Relaxed structures from a DFT study of these cases:
- a 2-atom Ta cluster on a free monolayer of MoS2, with one top S in 16 missing
- a single Ta adatom on a free monolayer of MoS2, with one top S in 16 missing
- a 3-atom Ta cluster on a free monolayer of MoS2, with one top S in 16 missing
- a 4-atom Ta cluster on a free monolayer of MoS2, with one top S in 16 missing
- a 5-atom Ta cluster on a free monolayer of MoS2, with one top S in 16 missing
- a 6-atom Ta cluster on a free monolayer of MoS2, with one top S in 16 missing

They can include metastable forms and reference structures, such as a clean host or a free molecule. Learned potentials proposed many of the starting structures, and made any amorphous part.

A slab (Mo16S31Ta5, net moment 1 μB), relaxed in PBEsol with the first atom held:
52
Lattice="12.6927 0 0 -6.3464 10.9922 0 0 0 21.7" pbc="T T F"
S 1.587 0.916 2.052
S 4.651 6.404 1.917
S 8.058 6.372 1.895
S 7.923 0.91 2.046
S 0.018 3.7 2.015
S 3.171 3.696 2.003
S 6.368 3.658 1.999
S 9.552 3.667 2.005
S -1.535 6.416 2.026
S 1.588 6.442 2.041
S -3.145 9.182 2.039
S 6.324 9.188 1.976
S 4.78 0.917 2.051
S 11.128 0.897 2.075
S 0.025 9.186 2.079
S 3.188 9.207 2.089
Mo 6.371 7.249 3.302
Mo 3.207 1.895 3.546
Mo 4.79 4.6 3.521
Mo 7.951 4.602 3.534
Mo -3.151 7.329 3.537
Mo 0.001 1.894 3.563
Mo 6.351 1.867 3.593
Mo 9.499 1.855 3.562
Mo -1.58 4.586 3.578
Mo 1.605 4.594 3.573
Mo 0.015 7.343 3.604
Mo 3.175 7.361 3.583
Mo -4.801 9.993 3.571
Mo 4.816 10.04 3.639
Mo -1.579 10.092 3.613
Mo 1.601 10.111 3.637
S 1.608 0.869 5.031
S 4.843 6.493 5.046
S 7.898 6.505 5.039
S 6.359 3.717 5.102
S 9.504 3.694 5.111
S -1.591 6.42 5.117
S 1.606 6.427 5.131
S 4.731 0.946 5.198
S 7.939 0.965 5.155
S 11.052 1 5.184
S 0.029 3.715 5.179
S 3.219 3.742 5.209
S -3.22 9.139 5.158
S 0.009 9.172 5.165
S 3.258 9.188 5.218
Ta 6.303 8.487 5.629
Ta 2.918 1.858 6.622
Ta 0.202 1.663 6.691
Ta -4.854 10.267 6.732
Ta 5.136 10.363 6.847

A slab (Mo16S31Ta5, net moment 1 μB), relaxed in rev-vdW-DF2 with the first atom held:
52
Lattice="12.6927 0 0 -6.3464 10.9922 0 0 0 21.7" pbc="T T F"
S 1.587 0.916 2.052
S 4.663 6.405 1.907
S 8.044 6.376 1.885
S 4.775 0.921 2.037
S 7.927 0.913 2.032
S 0.015 3.694 2.003
S 3.172 3.689 1.994
S 6.366 3.66 1.985
S 9.549 3.663 1.995
S -1.54 6.416 2.011
S 1.586 6.439 2.026
S -3.154 9.183 2.028
S 6.327 9.185 1.975
S 11.13 0.898 2.072
S 0.021 9.186 2.061
S 3.19 9.205 2.075
Mo 6.37 7.253 3.329
Mo 4.789 4.6 3.53
Mo 7.948 4.602 3.541
Mo -3.156 7.328 3.542
Mo 0.002 1.899 3.579
Mo 3.209 1.895 3.564
Mo 6.351 1.866 3.597
Mo 9.499 1.853 3.575
Mo -1.583 4.586 3.584
Mo 1.602 4.589 3.578
Mo 0.012 7.343 3.606
Mo 3.174 7.358 3.586
Mo -4.801 9.993 3.592
Mo -1.581 10.094 3.616
Mo 1.598 10.111 3.638
Mo 4.814 10.036 3.656
S 1.605 0.873 5.074
S 6.359 3.715 5.13
S 9.502 3.696 5.139
S -1.593 6.422 5.141
S 4.83 6.485 5.084
S 7.903 6.5 5.076
S 4.742 0.943 5.222
S 7.934 0.961 5.183
S 11.056 0.994 5.22
S 0.023 3.73 5.212
S 3.218 3.749 5.246
S 1.602 6.427 5.155
S -3.205 9.136 5.189
S 0.006 9.172 5.187
S 3.242 9.181 5.243
Ta 6.288 8.504 5.672
Ta 2.913 1.862 6.699
Ta 0.215 1.684 6.765
Ta -4.839 10.263 6.797
Ta 5.144 10.377 6.938

A slab (Mo16S31Ta5, net moment 1 μB), relaxed in PBEsol with the first atom held:
52
Lattice="12.6927 0 0 -6.3464 10.9922 0 0 0 21.7" pbc="T T F"
S 1.587 0.916 2.052
S -3.067 9.051 2.038
S 4.792 0.834 2.129
S 7.966 0.828 2.15
S 0.005 3.594 2.135
S 3.179 3.582 2.12
S 6.367 3.565 2.118
S 9.549 3.558 2.141
S -1.571 6.331 2.146
S 1.581 6.331 2.13
S 4.717 6.303 2.084
S 7.981 6.308 2.063
S 6.356 9.092 2.072
S 11.133 0.794 2.181
S 0.049 9.089 2.15
S 3.239 9.091 2.184
Mo 6.368 7.233 3.547
Mo -4.676 10.015 3.482
Mo 7.946 4.497 3.647
Mo -3.19 7.275 3.641
Mo 3.182 1.746 3.659
Mo 6.371 1.749 3.689
Mo 9.531 1.738 3.706
Mo 0.031 1.759 3.68
Mo -1.577 4.497 3.692
Mo 1.599 4.5 3.681
Mo 4.776 4.482 3.656
Mo 3.174 7.223 3.681
Mo 0.015 7.252 3.694
Mo 4.869 9.947 3.738
Mo -1.565 9.997 3.671
Mo 1.624 10.01 3.708
S 1.575 0.738 5.168
S 4.766 0.84 5.216
S 0.02 3.589 5.23
S 3.192 3.57 5.216
S 6.366 3.597 5.217
S 9.516 3.599 5.23
S 1.593 6.317 5.238
S -1.614 6.354 5.212
S 4.844 6.383 5.162
S -3.228 9.097 5.208
S 0.014 9.087 5.236
S 7.948 0.84 5.261
S 11.172 0.826 5.257
S 7.847 6.391 5.256
S 3.237 9.037 5.252
Ta 7.057 8.824 5.807
Ta 4.805 9.91 6.889
Ta 4.967 7.385 7.457
Ta 7.414 6.914 7.621
Ta 6.57 9.126 8.527

A slab (Mo16S31Ta5, net moment 1 μB), relaxed in rev-vdW-DF2 with the first atom held:
52
Lattice="12.6927 0 0 -6.3464 10.9922 0 0 0 21.7" pbc="T T F"
S 1.587 0.916 2.052
S -3.079 9.065 2.036
S 4.787 0.845 2.123
S 7.963 0.84 2.14
S 0.003 3.602 2.13
S 3.179 3.593 2.116
S 6.363 3.578 2.112
S 9.546 3.569 2.135
S -1.574 6.34 2.139
S 1.579 6.34 2.122
S 4.723 6.317 2.08
S 7.973 6.322 2.063
S 0.045 9.098 2.141
S 6.359 9.099 2.074
S 11.132 0.803 2.176
S 3.237 9.101 2.175
Mo -4.682 10.022 3.512
Mo 6.365 7.249 3.577
Mo 9.528 1.748 3.717
Mo 0.029 1.767 3.694
Mo 3.181 1.756 3.674
Mo 6.367 1.759 3.702
Mo -1.579 4.506 3.706
Mo 1.597 4.51 3.695
Mo 4.775 4.494 3.67
Mo 7.942 4.505 3.662
Mo 3.172 7.234 3.691
Mo -3.192 7.287 3.655
Mo 0.014 7.263 3.705
Mo -1.568 10.009 3.682
Mo 1.62 10.022 3.717
Mo 4.868 9.953 3.755
S 1.575 0.756 5.21
S 4.765 0.85 5.249
S -1.613 6.364 5.245
S 4.83 6.394 5.201
S 7.945 0.85 5.292
S 11.166 0.838 5.291
S 0.018 3.598 5.265
S 3.19 3.582 5.252
S 6.362 3.605 5.251
S 9.515 3.607 5.264
S 1.592 6.329 5.271
S 7.854 6.394 5.294
S 3.224 9.047 5.282
S -3.218 9.105 5.252
S 0.011 9.097 5.268
Ta 7.051 8.834 5.865
Ta 4.796 9.911 6.956
Ta 4.974 7.377 7.544
Ta 7.437 6.92 7.691
Ta 6.581 9.143 8.606

A slab (Mo16S31Ta6), relaxed in r2SCAN+rVV10 with the first atom held:
53
Lattice="12.6927 0 0 -6.3464 10.9922 0 0 0 21.7" pbc="T T F"
S 1.587 0.916 2.052
S 11.062 0.914 2.016
S 7.873 0.857 2.138
S 0.007 3.631 2.11
S 9.454 3.59 2.099
S -1.611 6.331 2.139
S 3.094 9.033 2.074
S -3.133 9.051 2.108
S 6.319 9.063 2.061
S 4.72 0.836 2.19
S 3.165 3.619 2.206
S 6.271 3.597 2.179
S 1.547 6.352 2.19
S 4.747 6.37 2.234
S 7.899 6.388 2.192
S -0.013 9.102 2.168
Mo -4.795 10.044 3.546
Mo 4.71 10.043 3.498
Mo -0.036 1.762 3.612
Mo 3.11 1.752 3.722
Mo 6.32 1.758 3.735
Mo 9.489 1.755 3.661
Mo -1.633 4.452 3.657
Mo 1.547 4.516 3.737
Mo 7.898 4.473 3.691
Mo -3.143 7.283 3.679
Mo -0.065 7.283 3.687
Mo 3.135 7.3 3.73
Mo -1.612 9.95 3.689
Mo 1.612 10.031 3.696
Mo 4.746 4.527 3.783
Mo 6.335 7.381 3.758
S 1.449 0.777 5.222
S 11.127 0.786 5.197
S -0.054 3.544 5.22
S 9.49 3.555 5.234
S 3.29 9.136 5.234
S 4.7 0.793 5.296
S 7.937 0.859 5.256
S 3.126 3.586 5.297
S 6.336 3.587 5.303
S -1.599 6.186 5.342
S 7.935 6.292 5.264
S 1.519 6.381 5.327
S 4.763 6.452 5.346
S -3.626 9.166 5.45
S 0.069 9.205 5.395
Ta 6.231 9.666 5.748
Ta -3.116 7.263 6.813
Ta -0.304 7.434 6.847
Ta -1.79 9.703 6.785
Ta 6.583 7.344 6.921
Ta -4.607 9.288 7.638

A slab (Mo16S31Ta6, net moment 2 μB), relaxed in r2SCAN+rVV10 with the first atom held:
53
Lattice="12.6927 0 0 -6.3464 10.9922 0 0 0 21.7" pbc="T T F"
S 1.587 0.916 2.052
S 4.791 0.832 2.096
S 7.981 0.851 2.112
S 3.188 3.594 2.119
S 6.403 3.585 2.111
S -3.082 9.007 2.051
S 0.036 9.055 2.119
S 11.143 0.809 2.183
S 0.037 3.605 2.166
S 9.568 3.59 2.162
S -1.531 6.322 2.167
S 1.654 6.348 2.204
S 7.947 6.345 2.182
S 4.804 6.369 2.21
S 3.249 9.068 2.209
S 6.373 9.073 2.158
Mo -4.648 10.037 3.51
Mo 3.2 1.74 3.654
Mo 6.376 1.748 3.666
Mo 9.538 1.749 3.706
Mo 0.031 1.756 3.7
Mo 4.803 4.444 3.667
Mo -1.547 4.502 3.727
Mo 1.641 4.491 3.724
Mo 7.959 4.484 3.706
Mo -3.138 7.241 3.7
Mo 0.04 7.267 3.724
Mo 6.399 7.306 3.748
Mo -1.562 9.992 3.654
Mo 1.581 10.027 3.667
Mo 4.856 9.981 3.75
Mo 3.232 7.262 3.759
S 1.596 0.789 5.221
S 4.782 0.826 5.208
S 7.939 0.849 5.241
S 3.225 3.538 5.243
S 6.38 3.55 5.241
S -3.189 9.079 5.224
S 0.007 9.115 5.243
S 11.148 0.813 5.307
S 0.044 3.579 5.269
S 9.546 3.578 5.269
S 4.855 6.175 5.339
S -1.551 6.341 5.268
S 1.633 6.337 5.329
S 7.95 6.346 5.308
S 3.105 9.209 5.343
Ta 7.112 9.497 5.986
Ta 3.47 7.398 6.863
Ta 6.185 7.219 6.994
Ta 4.676 9.84 6.995
Ta 6.673 9.245 8.649
Ta 4.597 8.052 9.114

A slab (Mo16S31Ta6, net moment 2 μB), relaxed in r2SCAN+rVV10 with the first atom held:
53
Lattice="12.6927 0 0 -6.3464 10.9922 0 0 0 21.7" pbc="T T F"
S 1.587 0.916 2.052
S 6.27 9.06 2.033
S 11.075 0.894 2.075
S 6.321 3.587 2.135
S 9.511 3.597 2.132
S -1.53 6.317 2.134
S 7.861 6.317 2.077
S -3.176 9.067 2.084
S 4.732 0.778 2.177
S 7.913 0.782 2.157
S -0.003 3.633 2.168
S 3.159 3.638 2.171
S 1.563 6.341 2.214
S 4.726 6.342 2.162
S 3.082 9.048 2.164
S -0.049 9.076 2.256
Mo -4.844 9.979 3.537
Mo -0.02 1.766 3.637
Mo -3.204 7.216 3.566
Mo 4.76 10.027 3.574
Mo 3.149 1.784 3.656
Mo 6.362 1.752 3.678
Mo 9.487 1.764 3.674
Mo -1.615 4.502 3.721
Mo 4.771 4.516 3.725
Mo 7.923 4.503 3.674
Mo 3.169 7.241 3.749
Mo 6.321 7.301 3.659
Mo 1.571 4.512 3.758
Mo -0.029 7.239 3.78
Mo -1.717 9.925 3.767
Mo 1.56 10.006 3.781
S 1.56 0.631 5.117
S 4.773 0.846 5.24
S 6.36 3.584 5.249
S 9.489 3.582 5.25
S 7.905 6.382 5.213
S 11.091 0.811 5.271
S 7.92 0.865 5.282
S -0.021 3.543 5.321
S 3.172 3.593 5.315
S 1.58 6.34 5.318
S -1.688 6.384 5.261
S 4.81 6.391 5.275
S 3.31 9.091 5.275
S -0.12 9.078 5.373
Ta -3.969 8.65 5.794
Ta 6.119 9.73 6.016
Ta 3.016 1.498 6.825
Ta 0.239 1.263 6.852
Ta -2.079 10.201 6.907
S 6.95 8.219 7.683
Ta -4.571 10.347 7.944

A slab (Mo16S31Ta6, net moment 0.1 μB), relaxed in PBEsol with the first atom held:
53
Lattice="12.6927 0 0 -6.3464 10.9922 0 0 0 21.7" pbc="T T F"
S 1.587 0.916 2.052
S 11.053 0.905 2.029
S 0.01 3.618 2.129
S 9.451 3.58 2.122
S -3.129 9.026 2.127
S 3.086 9.007 2.09
S 6.31 9.036 2.072
S 4.718 0.822 2.209
S 7.866 0.842 2.161
S 3.166 3.606 2.226
S 6.266 3.581 2.196
S -1.606 6.322 2.173
S 1.539 6.339 2.224
S 7.889 6.373 2.216
S -0.016 9.075 2.195
S 4.744 6.356 2.26
Mo -4.801 10.037 3.527
Mo 4.7 10.028 3.502
Mo -0.036 1.742 3.616
Mo 3.105 1.736 3.729
Mo 6.311 1.749 3.75
Mo 9.487 1.743 3.671
Mo -1.625 4.441 3.67
Mo 1.548 4.496 3.749
Mo 7.884 4.463 3.706
Mo -3.157 7.255 3.693
Mo -0.071 7.266 3.727
Mo -1.617 9.941 3.702
Mo 1.616 10.005 3.707
Mo 4.748 4.51 3.796
Mo 3.133 7.289 3.75
Mo 6.333 7.361 3.771
S 1.446 0.747 5.22
S 11.125 0.772 5.191
S -0.052 3.518 5.222
S 9.485 3.541 5.235
S 3.303 9.125 5.24
S 4.692 0.776 5.299
S 7.935 0.842 5.256
S 3.127 3.565 5.3
S 6.333 3.574 5.315
S 7.913 6.269 5.285
S 1.512 6.363 5.335
S -1.604 6.125 5.383
S 4.763 6.436 5.359
S -3.63 9.149 5.404
S 0.08 9.199 5.383
Ta 6.228 9.677 5.733
Ta -1.794 9.681 6.747
Ta -3.121 7.263 6.783
Ta -0.303 7.427 6.801
Ta 6.563 7.351 6.889
Ta -4.592 9.295 7.587

A slab (Mo16S31Ta6), relaxed in rev-vdW-DF2 with the first atom held:
53
Lattice="12.6927 0 0 -6.3464 10.9922 0 0 0 21.7" pbc="T T F"
S 1.587 0.916 2.052
S 11.061 0.917 2.018
S 7.874 0.859 2.142
S 0.009 3.635 2.113
S 9.455 3.598 2.106
S 3.099 9.037 2.075
S -3.132 9.053 2.122
S 6.32 9.062 2.068
S 4.722 0.836 2.193
S 3.169 3.62 2.204
S 6.276 3.6 2.179
S -1.61 6.344 2.153
S 1.547 6.357 2.198
S 4.75 6.373 2.24
S 7.893 6.394 2.207
S -0.013 9.099 2.182
Mo 4.713 10.047 3.518
Mo -0.035 1.761 3.624
Mo -4.798 10.046 3.563
Mo 3.112 1.754 3.733
Mo 9.492 1.76 3.675
Mo -1.63 4.462 3.672
Mo 1.557 4.516 3.747
Mo 7.894 4.48 3.713
Mo -3.152 7.28 3.704
Mo -0.06 7.281 3.722
Mo 3.138 7.306 3.746
Mo -1.612 9.96 3.714
Mo 1.621 10.028 3.711
Mo 6.318 1.764 3.75
Mo 4.748 4.524 3.795
Mo 6.33 7.38 3.782
S 11.126 0.799 5.225
S -0.048 3.545 5.243
S 1.452 0.785 5.252
S 4.699 0.804 5.327
S 7.939 0.862 5.281
S 3.13 3.584 5.323
S 6.334 3.59 5.335
S 9.492 3.559 5.263
S 7.918 6.29 5.314
S 3.303 9.139 5.269
S -1.596 6.178 5.378
S 1.533 6.375 5.359
S 4.752 6.438 5.376
S 0.081 9.21 5.41
S -3.633 9.169 5.47
Ta 6.219 9.678 5.783
Ta -1.783 9.7 6.815
Ta -3.111 7.265 6.85
Ta -0.294 7.443 6.872
Ta 6.552 7.347 6.962
Ta -4.614 9.293 7.676

A slab (Mo16S31Ta6), relaxed in PBEsol with the first atom held:
53
Lattice="12.6927 0 0 -6.3464 10.9922 0 0 0 21.7" pbc="T T F"
S 1.587 0.916 2.052
S 4.79 0.829 2.094
S 7.979 0.85 2.111
S 3.181 3.589 2.122
S 6.402 3.58 2.111
S -3.083 9.005 2.053
S 0.029 9.048 2.123
S 11.139 0.787 2.189
S 0.033 3.597 2.17
S 9.564 3.586 2.165
S -1.538 6.319 2.17
S 1.657 6.349 2.217
S 7.927 6.35 2.189
S 4.8 6.372 2.218
S 3.248 9.06 2.219
S 6.364 9.067 2.154
Mo -4.654 10.034 3.501
Mo 3.203 1.732 3.644
Mo -1.569 9.996 3.644
Mo 0.028 1.74 3.69
Mo 6.374 1.744 3.657
Mo 9.533 1.741 3.699
Mo 4.803 4.436 3.659
Mo -1.551 4.497 3.721
Mo 1.636 4.485 3.723
Mo 7.951 4.482 3.698
Mo -3.149 7.242 3.691
Mo 0.032 7.262 3.723
Mo 6.374 7.316 3.749
Mo 1.573 10.03 3.659
Mo 4.853 9.952 3.75
Mo 3.232 7.258 3.772
S 1.591 0.776 5.207
S 4.78 0.824 5.198
S 7.936 0.846 5.228
S 3.224 3.53 5.225
S 6.377 3.546 5.227
S -3.203 9.079 5.207
S -0.001 9.115 5.226
S 11.149 0.792 5.291
S 0.037 3.566 5.253
S 9.541 3.573 5.251
S 4.84 6.141 5.343
S -1.563 6.337 5.253
S 1.627 6.331 5.319
S 7.936 6.355 5.29
S 3.068 9.209 5.344
Ta 7.143 9.517 5.993
Ta 3.46 7.39 6.82
Ta 6.18 7.224 6.943
Ta 4.677 9.829 6.943
Ta 6.729 9.275 8.581
Ta 4.609 8.056 9.039

A slab (Mo16S31Ta6), relaxed in rev-vdW-DF2 with the first atom held:
53
Lattice="12.6927 0 0 -6.3464 10.9922 0 0 0 21.7" pbc="T T F"
S 1.587 0.916 2.052
S 4.788 0.833 2.094
S 7.979 0.853 2.108
S 3.187 3.595 2.117
S 6.401 3.586 2.107
S -3.086 9.009 2.051
S 0.035 9.056 2.117
S 11.143 0.807 2.18
S 0.037 3.606 2.165
S 9.568 3.592 2.16
S -1.532 6.323 2.165
S 7.943 6.348 2.18
S 1.659 6.354 2.206
S 4.807 6.375 2.214
S 3.252 9.069 2.214
S 6.369 9.073 2.159
Mo -4.652 10.038 3.524
Mo 3.199 1.742 3.664
Mo 6.375 1.748 3.674
Mo 9.536 1.749 3.714
Mo 0.029 1.755 3.71
Mo 4.803 4.444 3.676
Mo -1.546 4.503 3.737
Mo 1.642 4.494 3.735
Mo 7.956 4.486 3.714
Mo -3.139 7.241 3.709
Mo 0.041 7.269 3.735
Mo -1.565 9.993 3.663
Mo 1.578 10.031 3.676
Mo 3.235 7.263 3.781
Mo 6.401 7.309 3.766
Mo 4.857 9.983 3.766
S 1.594 0.791 5.249
S 4.78 0.827 5.23
S -3.189 9.079 5.249
S 11.143 0.822 5.331
S 7.937 0.852 5.262
S 3.225 3.539 5.265
S 6.379 3.549 5.262
S 0.044 3.579 5.291
S 9.545 3.579 5.288
S -1.552 6.342 5.291
S 7.956 6.342 5.331
S 0.005 9.117 5.265
S 4.859 6.17 5.36
S 1.629 6.336 5.353
S 3.1 9.217 5.361
Ta 7.108 9.498 6.008
Ta 3.471 7.4 6.894
Ta 6.192 7.21 7.034
Ta 4.669 9.852 7.033
Ta 6.704 9.264 8.664
Ta 4.603 8.055 9.145
